Relaxed structures from a DFT study of gaseous CHF=CF; name: 1,2-difluorovinyl radical

They can include metastable forms and fragments. An ion may have rearranged or come apart. Learned potentials proposed many of the starting structures.

The neutral form of the molecule with SMILES F[C]=CF (2 C, 2 F and 1 H atoms, doublet), relaxed in ωB97X-D3(BJ):
5
pbc="F F F"
F 1.847 0.334 -0.178
C 0.811 -0.405 0.099
C -0.476 -0.139 0.063
F -0.946 1.071 -0.308
H -1.235 -0.862 0.324

The cation of the molecule with SMILES F[C]=CF (2 C, 2 F and 1 H atoms, charge +1, singlet), relaxed in ωB97X-D3(BJ):
5
pbc="F F F"
F 1.95 -0.161 -0.336
C 0.761 -0.014 -0.161
C -0.511 0.029 0.096
F -1.322 0.957 -0.3
H -0.877 -0.811 0.701

The anion of the molecule with SMILES F[C]=CF (2 C, 2 F and 1 H atoms, charge -1, singlet), relaxed in ωB97X-D3(BJ):
5
pbc="F F F"
F 1.745 0.425 -0.223
C 0.831 -0.601 0.166
C -0.431 -0.164 0.075
F -0.852 1.115 -0.339
H -1.293 -0.775 0.32

The neutral form of the molecule with SMILES [C]=CF (2 C, 1 F and 1 H atoms, singlet), relaxed in ωB97X-D3(BJ):
4
pbc="F F F"
C -1.157 -0.606 0.014
C 0.011 0 -0.001
F 1.248 -0.484 -0.006
H -0.102 1.091 -0.007

The cation of the molecule with SMILES [C]=CF (2 C, 1 F and 1 H atoms, charge +1, doublet), relaxed in ωB97X-D3(BJ):
4
pbc="F F F"
C -1.228 -0.616 0.081
C 0.036 0.058 -0.012
F 1.11 -0.573 0.193
H 0.082 1.13 -0.262

The anion of the molecule with SMILES [C]=CF (2 C, 1 F and 1 H atoms, charge -1, doublet), relaxed in ωB97X-D3(BJ):
4
pbc="F F F"
C -1.167 -0.715 0.079
C -0.096 0.043 0.003
F 1.27 -0.458 -0.036
H -0.007 1.131 -0.046
